Relaxed surfaces of ZrTa2N (P4/nmm)

Miller indices refer to the conventional cell with roughly a = 3.3 Å, c = 11.2 Å. A slab's termination, or an adsorbate's site, needn't be the most stable one. Unless it was free, the lattice is the bulk crystal's, which may come from another functional.

A (001) slab with O added as an adsorbate (8 N, 1 O, 16 Ta and 8 Zr atoms), relaxed in RPBE with the first 16 atoms held:
33
Lattice="6.6939 0 0 0 6.6939 0 0 0 24.0855" pbc="T T F"
N 0.837 0.837 6.207
N 4.184 0.837 6.207
N 0.837 4.184 6.207
N 4.184 4.184 6.207
Zr 2.51 2.51 6.419
Zr 5.857 2.51 6.419
Zr 2.51 5.857 6.419
Zr 5.857 5.857 6.419
Ta 0.837 0.837 8.389
Ta 4.184 0.837 8.389
Ta 0.837 4.184 8.389
Ta 4.184 4.184 8.389
Ta 2.51 2.51 9.967
Ta 5.857 2.51 9.967
Ta 2.51 5.857 9.967
Ta 5.857 5.857 9.967
Ta 4.184 0.821 11.641
Ta 0.837 0.898 11.598
Ta 0.837 4.122 11.598
Ta 4.184 4.199 11.641
Ta 2.376 5.857 13.197
Ta 5.991 5.857 13.197
Ta 2.529 2.51 13.262
Ta 5.839 2.51 13.262
Zr 4.184 0.826 15.133
Zr 4.184 4.194 15.133
N 2.739 5.857 15.197
N 5.628 5.857 15.197
N 2.404 2.51 15.423
N 5.963 2.51 15.423
Zr 0.837 0.748 15.614
Zr 0.837 4.273 15.614
O 0.837 5.857 16.9

A (001) slab with O added as an adsorbate (8 N, 1 O, 16 Ta and 8 Zr atoms), relaxed in RPBE with the first 16 atoms held:
33
Lattice="6.6939 0 0 0 6.6939 0 0 0 24.0855" pbc="T T F"
N 0.837 0.837 6.207
N 4.184 0.837 6.207
N 0.837 4.184 6.207
N 4.184 4.184 6.207
Zr 2.51 2.51 6.419
Zr 5.857 2.51 6.419
Zr 2.51 5.857 6.419
Zr 5.857 5.857 6.419
Ta 0.837 0.837 8.389
Ta 4.184 0.837 8.389
Ta 0.837 4.184 8.389
Ta 4.184 4.184 8.389
Ta 2.51 2.51 9.967
Ta 5.857 2.51 9.967
Ta 2.51 5.857 9.967
Ta 5.857 5.857 9.967
Ta 0.837 0.837 11.502
Ta 4.184 0.837 11.635
Ta 0.837 4.184 11.635
Ta 4.184 4.184 11.699
Ta 2.434 2.434 13.221
Ta 5.933 2.434 13.221
Ta 2.434 5.933 13.221
Ta 5.933 5.933 13.221
Zr 4.184 0.837 15.19
Zr 0.837 4.184 15.19
Zr 4.184 4.184 15.152
N 2.535 2.535 15.327
N 5.832 2.535 15.327
N 2.535 5.832 15.327
N 5.832 5.832 15.327
Zr 0.837 0.837 15.898
O 0.837 0.837 17.672

A (001) slab (8 N, 16 Ta and 8 Zr atoms), relaxed in RPBE with the first 16 atoms held:
32
Lattice="6.6939 0 0 0 6.6939 0 0 0 24.0855" pbc="T T F"
N 0.837 0.837 6.207
N 4.184 0.837 6.207
N 0.837 4.184 6.207
N 4.184 4.184 6.207
Zr 2.51 2.51 6.419
Zr 5.857 2.51 6.419
Zr 2.51 5.857 6.419
Zr 5.857 5.857 6.419
Ta 0.837 0.837 8.389
Ta 4.184 0.837 8.389
Ta 0.837 4.184 8.389
Ta 4.184 4.184 8.389
Ta 2.51 2.51 9.967
Ta 5.857 2.51 9.967
Ta 2.51 5.857 9.967
Ta 5.857 5.857 9.967
Ta 0.837 0.837 11.626
Ta 4.184 0.837 11.618
Ta 0.837 4.183 11.626
Ta 4.184 4.183 11.618
Ta 2.515 2.51 13.195
Ta 5.853 2.51 13.195
Ta 2.517 5.857 13.197
Ta 5.851 5.857 13.197
Zr 0.837 0.838 15.163
Zr 4.184 0.84 15.161
Zr 0.837 4.182 15.163
Zr 4.184 4.18 15.161
N 2.509 2.51 15.372
N 5.859 2.51 15.372
N 2.503 5.857 15.368
N 5.865 5.857 15.368
